Relaxed structures: P4/mmm NbRu(111) on P63mc AlN(10-10)

6 cells of NbRu(111) on 7 of AlN(10-10), with [1-21] along [2-423]; the film is strained by +4.7% and −0.5% in the plane and −2.5% along its normal. The learned potential PET-MAD placed the film on the substrate, for up to three pairs of terminations. DFT then relaxed up to 6 Å on each side of the interface, with the rest of the substrate held and the rest of the film rigid, and the same atoms of each slab alone.

The interface (98 Al, 98 N, 42 Nb and 42 Ru atoms), relaxed in r2SCAN+rVV10:
280
Lattice="-6.2031 4.9718 0 -9.3047 -9.9436 0 0 0 43.2" pbc="T T F"
N -12.408 -6.856 6.654
N -9.306 -6.856 6.654
N -12.408 -1.884 6.654
N -9.306 -1.884 6.654
N -6.205 -1.884 6.654
N -3.103 -1.884 6.654
N -6.205 3.088 6.654
Al -12.409 -5.106 6.85
Al -9.308 -5.106 6.85
Al -6.206 -5.106 6.85
Al -9.308 -0.134 6.85
Al -6.206 -0.134 6.85
Al -3.104 -0.134 6.85
Al -6.206 4.838 6.85
Al -10.856 -7.439 7.42
Al -7.755 -7.439 7.42
Al -10.856 -2.468 7.42
Al -7.755 -2.468 7.42
Al -4.653 -2.468 7.42
Al -7.755 2.504 7.42
Al -4.653 2.504 7.42
N -13.96 -4.367 7.483
N -10.858 -4.367 7.483
N -7.757 -4.367 7.483
N -4.655 -4.367 7.483
N -7.757 0.605 7.483
N -4.655 0.605 7.483
N -1.553 0.605 7.483
N -10.857 -6.879 9.293
N -7.755 -6.879 9.293
Al -13.958 -4.994 9.329
Al -10.857 -4.994 9.329
Al -7.755 -4.994 9.329
N -10.857 -1.907 9.293
N -7.755 -1.907 9.293
N -4.654 -1.907 9.293
Al -10.857 -0.023 9.329
Al -7.755 -0.023 9.329
Al -4.654 -0.023 9.329
Al -1.552 -0.023 9.329
N -7.755 3.065 9.293
N -4.654 3.065 9.293
N -9.306 -9.357 10.18
Al -12.407 -7.454 10.176
Al -9.306 -7.454 10.176
N -12.408 -4.386 10.18
N -9.306 -4.386 10.18
N -6.205 -4.386 10.18
Al -12.407 -2.482 10.176
Al -9.306 -2.482 10.176
Al -6.204 -2.482 10.176
Al -3.103 -2.482 10.176
N -9.306 0.586 10.18
N -6.205 0.586 10.18
N -3.103 0.586 10.18
Al -6.204 2.489 10.176
N -12.406 -6.878 11.974
N -9.305 -6.878 11.974
Al -12.406 -4.98 11.974
Al -9.305 -4.98 11.974
Al -6.203 -4.98 11.974
N -12.406 -1.906 11.974
N -9.305 -1.906 11.974
N -6.203 -1.906 11.974
N -3.102 -1.906 11.974
Al -9.305 -0.008 11.974
Al -6.203 -0.008 11.974
Al -3.102 -0.008 11.974
N -6.203 3.066 11.974
Al -6.203 4.963 11.974
Al -10.856 -7.466 12.87
Al -7.754 -7.466 12.87
N -13.957 -4.392 12.87
N -10.856 -4.392 12.87
N -7.754 -4.392 12.87
N -4.652 -4.392 12.87
Al -10.856 -2.494 12.87
Al -7.754 -2.494 12.87
Al -4.652 -2.494 12.87
N -7.754 0.58 12.87
N -4.652 0.58 12.87
N -1.551 0.58 12.87
Al -7.754 2.477 12.87
Al -4.652 2.477 12.87
N -10.856 -6.878 14.66
N -7.754 -6.878 14.66
Al -13.957 -4.98 14.66
Al -10.855 -4.98 14.66
Al -7.754 -4.98 14.66
N -10.856 -1.906 14.66
N -7.754 -1.906 14.66
N -4.652 -1.906 14.66
Al -10.856 -0.008 14.66
Al -7.754 -0.008 14.66
Al -4.652 -0.008 14.66
Al -1.551 -0.008 14.66
N -7.754 3.066 14.66
N -4.652 3.066 14.66
N -9.305 -9.364 15.556
Al -9.305 -7.466 15.556
N -12.406 -4.392 15.556
N -9.305 -4.392 15.556
N -6.203 -4.392 15.556
Al -12.406 -2.494 15.556
Al -9.305 -2.494 15.556
Al -6.203 -2.494 15.556
Al -3.102 -2.494 15.556
N -9.305 0.58 15.556
N -6.203 0.58 15.556
N -3.102 0.58 15.556
Al -6.203 2.477 15.556
Al -3.102 2.477 15.556
N -12.406 -6.878 17.346
N -9.305 -6.878 17.346
Al -12.406 -4.98 17.346
Al -9.305 -4.98 17.346
Al -6.203 -4.98 17.346
N -12.406 -1.906 17.346
N -9.305 -1.906 17.346
N -6.203 -1.906 17.346
N -3.102 -1.906 17.346
Al -9.305 -0.008 17.346
Al -6.203 -0.008 17.346
Al -3.102 -0.008 17.346
N -6.203 3.066 17.346
Al -6.203 4.963 17.346
Al -10.856 -7.466 18.242
Al -7.754 -7.466 18.242
N -13.957 -4.392 18.242
N -10.856 -4.392 18.242
N -7.754 -4.392 18.242
N -4.652 -4.392 18.242
Al -10.856 -2.494 18.242
Al -7.754 -2.494 18.242
Al -4.652 -2.494 18.242
N -7.754 0.58 18.242
N -4.652 0.58 18.242
N -1.551 0.58 18.242
Al -7.754 2.477 18.242
Al -4.652 2.477 18.242
N -10.874 -6.884 20.039
Al -13.94 -4.973 20.036
Al -10.876 -4.986 20.045
Al -7.75 -4.99 20.046
Al -4.676 -4.995 20.001
N -10.885 -1.921 20.029
N -7.733 -1.911 20.012
N -4.66 -1.895 20.032
Al -7.725 -0.009 20.002
Al -4.654 -0.002 20.048
Al -1.549 -0.004 20.029
N -7.742 -6.887 20.057
N -7.73 3.077 20.059
N -4.661 3.069 20.056
Al -9.302 -2.53 20.834
N -9.302 0.612 20.765
N -9.297 -9.337 20.901
Al -9.308 -7.429 20.933
N -9.321 -4.41 20.927
N -6.197 -4.411 20.939
Al -6.199 -2.508 20.945
Al -3.104 -2.484 20.914
N -6.205 0.606 20.946
N -3.089 0.566 20.944
N -12.409 -4.402 20.985
Al -12.408 -2.502 21.017
Al -6.195 2.493 21.004
Al -3.12 2.465 20.952
N -9.292 -1.869 22.53
Al -9.307 -0.007 22.466
N -9.355 -6.81 22.734
Al -15.438 -4.926 22.655
N -3.101 -1.964 22.73
N -6.188 -1.883 22.72
Al -3.052 -0.102 22.729
Al -6.229 -0.015 22.733
N -12.44 -6.906 22.751
Al -12.454 -4.997 22.805
Al -6.167 -4.97 22.766
Al -9.335 -4.895 22.763
N -12.406 -1.904 22.865
N -6.166 3.089 22.912
Al -10.888 -7.598 23.533
N -4.532 -4.443 23.493
N -7.731 -4.206 23.508
N -7.866 0.5 23.509
Al -7.812 -2.238 23.605
N -4.626 0.501 23.558
N -1.488 0.484 23.614
N -13.992 -4.329 23.674
Al -4.681 -2.558 23.688
Al -10.66 -2.301 23.668
Al -7.811 2.369 23.715
Al -7.893 -7.37 23.79
N -10.914 -4.374 23.758
Al -4.56 2.377 23.837
Nb -9.37 0.334 25.222
Nb -6.314 4.2 25.187
Nb -10.528 -5.86 25.483
Nb -7.595 -4.11 25.512
Nb -12.176 -3.428 25.455
Nb -4.596 -0.144 25.507
Ru -1.923 1.13 25.762
Ru -9.373 -2.011 26.051
Ru -6.7 1.343 26.234
Ru -7.908 -6.349 26.282
Ru -5.073 -3.006 26.32
Ru -13.379 -5.313 26.402
Nb -2.598 -1.987 26.738
Nb -7.09 -1.317 26.933
Nb -4.217 2.163 26.902
Nb -9.08 -8.421 26.978
Nb -5.415 -5.679 27.208
Nb -10.266 -4.273 27.352
Ru -9.092 0.431 27.84
Ru -6.494 3.832 27.907
Ru -11.219 -6.879 28.033
Ru -4.76 -0.454 28.036
Ru -7.554 -3.754 28.052
Ru -12.713 -2.984 28.121
Nb -2.325 0.412 28.579
Nb -6.833 1.271 28.78
Nb -8.621 -6.079 28.851
Nb -13.325 -5.397 28.886
Nb -5.072 -3.066 28.937
Nb -9.865 -2.009 28.905
Ru -2.636 -2.059 29.537
Ru -7.262 -1.258 29.607
Ru -9.229 -8.673 29.705
Ru -4.348 2.025 29.67
Ru -6.092 -5.511 29.829
Ru -10.885 -4.632 29.882
Nb -11.238 -7.094 30.629
Nb -8.136 -3.779 30.629
Nb -12.789 -2.951 30.629
Nb -5.035 -0.465 30.629
Nb -9.687 0.364 30.629
Nb -6.586 3.678 30.629
Ru -8.746 -6.295 31.515
Ru -13.399 -5.466 31.515
Ru -5.645 -2.981 31.515
Ru -10.297 -2.152 31.515
Ru -2.543 0.334 31.515
Ru -7.195 1.163 31.515
Nb -9.283 -8.785 32.362
Nb -6.181 -5.47 32.362
Nb -10.833 -4.642 32.362
Nb -3.079 -2.156 32.362
Nb -7.732 -1.327 32.362
Nb -4.63 1.987 32.362
Ru -11.383 -7.123 33.355
Ru -8.282 -3.809 33.355
Ru -12.934 -2.98 33.355
Ru -5.18 -0.494 33.355
Ru -9.832 0.334 33.355
Ru -6.731 3.649 33.355
Nb -8.79 -6.287 34.222
Nb -13.442 -5.458 34.222
Nb -5.688 -2.972 34.222
Nb -10.34 -2.144 34.222
Nb -2.587 0.342 34.222
Nb -7.239 1.171 34.222
Ru -9.329 -8.787 34.983
Ru -6.227 -5.473 34.983
Ru -10.879 -4.644 34.983
Ru -3.125 -2.158 34.983
Ru -7.778 -1.33 34.983
Ru -4.676 1.985 34.983
Nb -11.368 -7.095 36.025
Nb -8.267 -3.78 36.025
Nb -12.919 -2.952 36.025
Nb -5.165 -0.466 36.025
Nb -9.818 0.363 36.025
Nb -6.716 3.677 36.025
Ru -8.806 -6.286 36.566
Ru -13.459 -5.457 36.566
Ru -5.705 -2.971 36.566
Ru -10.357 -2.143 36.566
Ru -2.603 0.343 36.566
Ru -7.255 1.172 36.566

The strained slab of P4/mmm NbRu(111) alone (42 Nb and 42 Ru atoms), relaxed in r2SCAN+rVV10:
84
Lattice="-6.2031 4.9718 0 -9.3047 -9.9436 0 0 0 25.6" pbc="T T F"
Nb -7.879 -3.684 7.188
Nb -6.328 3.774 7.188
Nb -10.718 -6.744 7.447
Nb -12.169 -2.925 7.449
Nb -4.415 -0.439 7.449
Nb -9.167 0.713 7.447
Ru -8.116 -6.077 7.978
Ru -9.627 -1.916 7.952
Ru -1.874 0.57 7.952
Ru -6.565 1.381 7.978
Ru -13.057 -5.35 8.118
Ru -5.303 -2.864 8.118
Nb -8.857 -8.526 8.717
Nb -5.692 -5.443 8.687
Nb -7.306 -1.069 8.717
Nb -4.141 2.015 8.687
Nb -10.361 -4.48 8.864
Nb -2.607 -1.994 8.864
Ru -7.754 -3.654 9.651
Ru -6.203 3.804 9.651
Ru -11.209 -7.066 9.874
Ru -12.759 -2.891 9.866
Ru -5.005 -0.405 9.866
Ru -9.658 0.392 9.874
Nb -8.684 -6.044 10.542
Nb -10.072 -2.265 10.506
Nb -2.318 0.221 10.506
Nb -7.133 1.414 10.542
Nb -13.237 -5.406 10.62
Nb -5.483 -2.92 10.62
Ru -9.122 -8.695 11.488
Ru -6.015 -5.426 11.502
Ru -7.571 -1.238 11.488
Ru -4.464 2.032 11.502
Ru -10.923 -4.627 11.63
Ru -3.17 -2.141 11.63
Nb -11.261 -7.074 12.432
Nb -8.16 -3.76 12.432
Nb -12.812 -2.931 12.432
Nb -5.058 -0.445 12.432
Nb -9.71 0.383 12.432
Nb -6.609 3.698 12.432
Ru -8.769 -6.275 13.317
Ru -13.422 -5.447 13.317
Ru -5.668 -2.961 13.317
Ru -10.32 -2.132 13.317
Ru -2.566 0.354 13.317
Ru -7.218 1.182 13.317
Nb -9.306 -8.765 14.165
Nb -6.204 -5.451 14.165
Nb -10.856 -4.622 14.165
Nb -3.103 -2.136 14.165
Nb -7.755 -1.307 14.165
Nb -4.653 2.007 14.165
Ru -11.406 -7.104 15.158
Ru -8.305 -3.789 15.158
Ru -12.957 -2.961 15.158
Ru -5.203 -0.475 15.158
Ru -9.855 0.354 15.158
Ru -6.754 3.669 15.158
Nb -8.813 -6.267 16.024
Nb -13.465 -5.439 16.024
Nb -5.711 -2.953 16.024
Nb -10.364 -2.124 16.024
Nb -2.61 0.362 16.024
Nb -7.262 1.191 16.024
Ru -9.352 -8.768 16.786
Ru -6.25 -5.453 16.786
Ru -10.902 -4.624 16.786
Ru -3.148 -2.138 16.786
Ru -7.801 -1.31 16.786
Ru -4.699 2.005 16.786
Nb -11.391 -7.075 17.828
Nb -8.29 -3.761 17.828
Nb -12.942 -2.932 17.828
Nb -5.188 -0.446 17.828
Nb -9.841 0.383 17.828
Nb -6.739 3.697 17.828
Ru -8.829 -6.266 18.369
Ru -13.482 -5.438 18.369
Ru -5.728 -2.952 18.369
Ru -10.38 -2.123 18.369
Ru -2.626 0.363 18.369
Ru -7.278 1.192 18.369

The interface (98 Al, 98 N, 42 Nb and 42 Ru atoms), relaxed in r2SCAN+rVV10:
280
Lattice="-6.2031 4.9718 0 -9.3047 -9.9436 0 0 0 43.2" pbc="T T F"
N -12.408 -6.856 6.647
N -9.306 -6.856 6.647
N -12.408 -1.884 6.647
N -9.306 -1.884 6.647
N -6.205 -1.884 6.647
N -3.103 -1.884 6.647
N -6.205 3.088 6.647
Al -12.409 -5.106 6.843
Al -9.308 -5.106 6.843
Al -6.206 -5.106 6.843
Al -9.308 -0.134 6.843
Al -6.206 -0.134 6.843
Al -3.104 -0.134 6.843
Al -6.206 4.838 6.843
Al -10.856 -7.439 7.413
Al -7.755 -7.439 7.413
Al -10.856 -2.468 7.413
Al -7.755 -2.468 7.413
Al -4.653 -2.468 7.413
Al -7.755 2.504 7.413
Al -4.653 2.504 7.413
N -13.96 -4.367 7.476
N -10.858 -4.367 7.476
N -7.757 -4.367 7.476
N -4.655 -4.367 7.476
N -7.757 0.605 7.476
N -4.655 0.605 7.476
N -1.553 0.605 7.476
N -10.857 -6.879 9.286
N -7.755 -6.879 9.286
Al -13.958 -4.994 9.322
Al -10.857 -4.994 9.322
Al -7.755 -4.994 9.322
N -10.857 -1.907 9.286
N -7.755 -1.907 9.286
N -4.654 -1.907 9.286
Al -10.857 -0.023 9.322
Al -7.755 -0.023 9.322
Al -4.654 -0.023 9.322
Al -1.552 -0.023 9.322
N -7.755 3.065 9.286
N -4.654 3.065 9.286
N -9.306 -9.357 10.172
Al -12.407 -7.454 10.169
Al -9.306 -7.454 10.169
N -12.408 -4.386 10.172
N -9.306 -4.386 10.172
N -6.205 -4.386 10.172
Al -12.407 -2.482 10.169
Al -9.306 -2.482 10.169
Al -6.204 -2.482 10.169
Al -3.103 -2.482 10.169
N -9.306 0.586 10.172
N -6.205 0.586 10.172
N -3.103 0.586 10.172
Al -6.204 2.489 10.169
N -12.406 -6.878 11.967
N -9.305 -6.878 11.967
Al -12.406 -4.98 11.967
Al -9.305 -4.98 11.967
Al -6.203 -4.98 11.967
N -12.406 -1.906 11.967
N -9.305 -1.906 11.967
N -6.203 -1.906 11.967
N -3.102 -1.906 11.967
Al -9.305 -0.008 11.967
Al -6.203 -0.008 11.967
Al -3.102 -0.008 11.967
N -6.203 3.066 11.967
Al -6.203 4.963 11.967
Al -10.856 -7.466 12.862
Al -7.754 -7.466 12.862
N -13.957 -4.392 12.862
N -10.856 -4.392 12.862
N -7.754 -4.392 12.862
N -4.652 -4.392 12.862
Al -10.856 -2.494 12.862
Al -7.754 -2.494 12.862
Al -4.652 -2.494 12.862
N -7.754 0.58 12.862
N -4.652 0.58 12.862
N -1.551 0.58 12.862
Al -7.754 2.477 12.862
Al -4.652 2.477 12.862
N -10.856 -6.878 14.653
N -7.754 -6.878 14.653
Al -13.957 -4.98 14.653
Al -10.855 -4.98 14.653
Al -7.754 -4.98 14.653
N -10.856 -1.906 14.653
N -7.754 -1.906 14.653
N -4.652 -1.906 14.653
Al -10.856 -0.008 14.653
Al -7.754 -0.008 14.653
Al -4.652 -0.008 14.653
Al -1.551 -0.008 14.653
N -7.754 3.066 14.653
N -4.652 3.066 14.653
N -9.305 -9.364 15.548
Al -9.305 -7.466 15.548
N -12.406 -4.392 15.548
N -9.305 -4.392 15.548
N -6.203 -4.392 15.548
Al -12.406 -2.494 15.548
Al -9.305 -2.494 15.548
Al -6.203 -2.494 15.548
Al -3.102 -2.494 15.548
N -9.305 0.58 15.548
N -6.203 0.58 15.548
N -3.102 0.58 15.548
Al -6.203 2.477 15.548
Al -3.102 2.477 15.548
N -12.406 -6.878 17.339
N -9.305 -6.878 17.339
Al -12.406 -4.98 17.339
Al -9.305 -4.98 17.339
Al -6.203 -4.98 17.339
N -12.406 -1.906 17.339
N -9.305 -1.906 17.339
N -6.203 -1.906 17.339
N -3.102 -1.906 17.339
Al -9.305 -0.008 17.339
Al -6.203 -0.008 17.339
Al -3.102 -0.008 17.339
N -6.203 3.066 17.339
Al -6.203 4.963 17.339
Al -10.856 -7.466 18.234
Al -7.754 -7.466 18.234
N -13.957 -4.392 18.234
N -10.856 -4.392 18.234
N -7.754 -4.392 18.234
N -4.652 -4.392 18.234
Al -10.856 -2.494 18.234
Al -7.754 -2.494 18.234
Al -4.652 -2.494 18.234
N -7.754 0.58 18.234
N -4.652 0.58 18.234
N -1.551 0.58 18.234
Al -7.754 2.477 18.234
Al -4.652 2.477 18.234
N -10.853 -6.889 20.04
N -7.749 -6.885 20.024
Al -13.978 -4.98 20.025
Al -10.841 -4.988 20.029
Al -7.723 -4.99 20.037
N -10.849 -1.903 20.015
N -7.754 -1.898 20.011
N -4.657 -1.894 20.021
Al -10.85 -0.004 20.044
Al -7.761 -0.002 20.023
Al -4.662 0.005 20.039
Al -1.559 0.003 20.042
N -7.757 3.082 20.01
N -4.66 3.067 20.024
Al -9.295 -7.48 20.934
N -12.42 -4.401 20.876
N -9.271 -4.407 20.908
Al -12.398 -2.501 20.906
Al -9.302 -2.515 20.886
Al -6.209 -2.514 20.888
Al -3.093 -2.459 20.906
N -9.291 0.609 20.946
N -6.227 0.612 20.927
Al -6.218 2.509 20.919
Al -3.112 2.466 20.919
N -9.321 -9.368 20.963
N -6.178 -4.404 20.977
N -3.113 0.583 20.954
Al -12.414 -5.047 22.64
N -6.245 -1.854 22.634
N -12.443 -6.937 22.714
N -9.242 -6.936 22.74
Al -9.22 -5.037 22.713
N -12.363 -1.894 22.685
N -9.324 -1.867 22.657
N -3.076 -1.804 22.676
Al -9.33 0.021 22.735
Al -6.263 0.005 22.694
N -6.254 3.111 22.704
Al -9.328 -9.909 22.8
Al -3.132 0.094 22.795
Al -6.148 -4.973 22.859
N -10.833 -4.466 23.364
Al -10.839 -2.601 23.546
Al -7.781 -2.479 23.511
Al -4.657 -2.363 23.505
Al -7.673 -7.537 23.616
N -13.91 -4.468 23.611
N -7.737 -4.381 23.622
Al -10.844 -7.283 23.718
N -4.585 -4.233 23.683
N -4.788 0.592 23.66
Al -4.701 2.487 23.662
Al -7.804 2.587 23.663
N -7.771 0.632 23.759
N -1.572 0.711 23.755
Ru -11.055 -5.223 25.306
Ru -4.216 -0.56 25.44
Ru -9.336 0.244 25.407
Nb -13.324 -5.051 25.612
Nb -6.567 0.858 25.585
Ru -6.206 3.246 25.594
Ru -7.517 -3.521 25.657
Ru -12.33 -2.624 25.692
Nb -1.849 0.343 25.783
Nb -5.107 -2.945 26.128
Nb -8.211 -6.093 26.19
Nb -9.64 -2.048 26.155
Ru -3.78 2.049 27.002
Ru -8.745 -8.56 27.225
Ru -5.514 -5.332 27.216
Ru -2.5 -1.979 27.152
Ru -7.121 -1.103 27.187
Ru -10.02 -4.361 27.409
Nb -10.859 -6.914 27.64
Nb -4.567 -0.295 27.852
Nb -9.13 0.508 27.908
Nb -6.127 3.765 27.937
Nb -12.251 -2.939 28.014
Nb -7.542 -3.637 28.103
Ru -7.952 -6.136 28.806
Ru -4.933 -2.808 28.807
Ru -1.901 0.529 28.818
Ru -12.947 -5.354 28.912
Ru -9.653 -1.949 28.91
Ru -6.683 1.363 28.915
Nb -4.107 2.108 29.621
Nb -8.804 -8.528 29.743
Nb -2.549 -1.936 29.716
Nb -5.562 -5.32 29.788
Nb -10.269 -4.6 29.826
Nb -7.137 -1.155 29.774
Ru -10.879 -6.975 30.622
Ru -7.777 -3.661 30.622
Ru -12.429 -2.832 30.622
Ru -4.675 -0.346 30.622
Ru -9.328 0.483 30.622
Ru -6.226 3.797 30.622
Nb -8.386 -6.176 31.508
Nb -13.039 -5.347 31.508
Nb -5.285 -2.862 31.508
Nb -9.937 -2.033 31.508
Nb -2.183 0.453 31.508
Nb -6.836 1.282 31.508
Ru -9.006 -8.669 32.491
Ru -5.904 -5.355 32.491
Ru -10.556 -4.526 32.491
Ru -2.802 -2.04 32.491
Ru -7.455 -1.212 32.491
Ru -4.353 2.103 32.491
Nb -11.057 -7.007 33.297
Nb -7.956 -3.692 33.297
Nb -12.608 -2.864 33.297
Nb -4.854 -0.378 33.297
Nb -9.507 0.451 33.297
Nb -6.405 3.765 33.297
Ru -8.509 -6.19 34.187
Ru -13.162 -5.361 34.187
Ru -5.408 -2.876 34.187
Ru -10.06 -2.047 34.187
Ru -2.306 0.439 34.187
Ru -6.958 1.268 34.187
Nb -9.014 -8.673 35.256
Nb -5.912 -5.358 35.256
Nb -10.565 -4.53 35.256
Nb -2.811 -2.044 35.256
Nb -7.463 -1.215 35.256
Nb -4.362 2.099 35.256
Ru -11.089 -7.015 35.853
Ru -7.987 -3.7 35.853
Ru -12.64 -2.872 35.853
Ru -4.886 -0.386 35.853
Ru -9.538 0.443 35.853
Ru -6.437 3.757 35.853
Nb -8.475 -6.17 36.634
Nb -13.127 -5.341 36.634
Nb -5.373 -2.856 36.634
Nb -10.025 -2.027 36.634
Nb -2.272 0.459 36.634
Nb -6.924 1.287 36.634

The strained slab of P4/mmm NbRu(111) alone (42 Nb and 42 Ru atoms), relaxed in r2SCAN+rVV10:
84
Lattice="-6.2031 4.9718 0 -9.3047 -9.9436 0 0 0 25.6" pbc="T T F"
Ru -10.641 -6.469 7.331
Ru -7.538 -3.156 7.331
Ru -12.193 -2.326 7.331
Ru -4.437 0.159 7.331
Ru -9.09 0.988 7.331
Ru -5.989 4.302 7.331
Nb -8.158 -5.669 7.83
Nb -12.811 -4.84 7.83
Nb -5.056 -2.354 7.83
Nb -9.709 -1.525 7.83
Nb -1.955 0.96 7.83
Nb -6.607 1.789 7.83
Ru -8.588 -8.127 8.767
Ru -5.485 -4.812 8.767
Ru -10.139 -3.983 8.767
Ru -2.384 -1.497 8.767
Ru -7.037 -0.669 8.767
Ru -3.935 2.646 8.767
Nb -10.722 -6.504 9.648
Nb -7.621 -3.19 9.648
Nb -12.273 -2.361 9.648
Nb -4.519 0.125 9.648
Nb -9.171 0.954 9.648
Nb -6.07 4.267 9.648
Ru -8.092 -5.678 10.461
Ru -12.745 -4.85 10.462
Ru -4.99 -2.364 10.461
Ru -9.642 -1.535 10.461
Ru -1.888 0.951 10.461
Ru -6.541 1.779 10.462
Nb -8.789 -8.179 11.455
Nb -5.688 -4.865 11.455
Nb -10.34 -4.036 11.455
Nb -2.586 -1.55 11.455
Nb -7.238 -0.722 11.454
Nb -4.137 2.592 11.454
Ru -11.025 -6.558 12.312
Ru -7.923 -3.243 12.312
Ru -12.575 -2.414 12.312
Ru -4.821 0.072 12.312
Ru -9.474 0.9 12.312
Ru -6.372 4.215 12.312
Nb -8.533 -5.759 13.197
Nb -13.185 -4.93 13.197
Nb -5.431 -2.444 13.197
Nb -10.083 -1.615 13.197
Nb -2.329 0.87 13.197
Nb -6.982 1.699 13.197
Ru -9.152 -8.252 14.181
Ru -6.05 -4.937 14.181
Ru -10.703 -4.109 14.181
Ru -2.949 -1.623 14.181
Ru -7.601 -0.794 14.181
Ru -4.499 2.52 14.181
Nb -11.204 -6.59 14.986
Nb -8.102 -3.275 14.986
Nb -12.754 -2.446 14.986
Nb -5 0.04 14.986
Nb -9.653 0.868 14.986
Nb -6.551 4.183 14.986
Ru -8.655 -5.773 15.876
Ru -13.308 -4.944 15.876
Ru -5.554 -2.458 15.876
Ru -10.206 -1.629 15.876
Ru -2.452 0.857 15.876
Ru -7.105 1.685 15.876
Nb -9.16 -8.255 16.945
Nb -6.059 -4.941 16.945
Nb -10.711 -4.112 16.945
Nb -2.957 -1.626 16.945
Nb -7.609 -0.798 16.945
Nb -4.508 2.517 16.945
Ru -11.235 -6.597 17.542
Ru -8.133 -3.283 17.542
Ru -12.786 -2.454 17.542
Ru -5.032 0.032 17.542
Ru -9.684 0.86 17.542
Ru -6.583 4.175 17.542
Nb -8.621 -5.753 18.323
Nb -13.273 -4.924 18.323
Nb -5.519 -2.438 18.323
Nb -10.172 -1.61 18.323
Nb -2.418 0.876 18.323
Nb -7.07 1.705 18.323
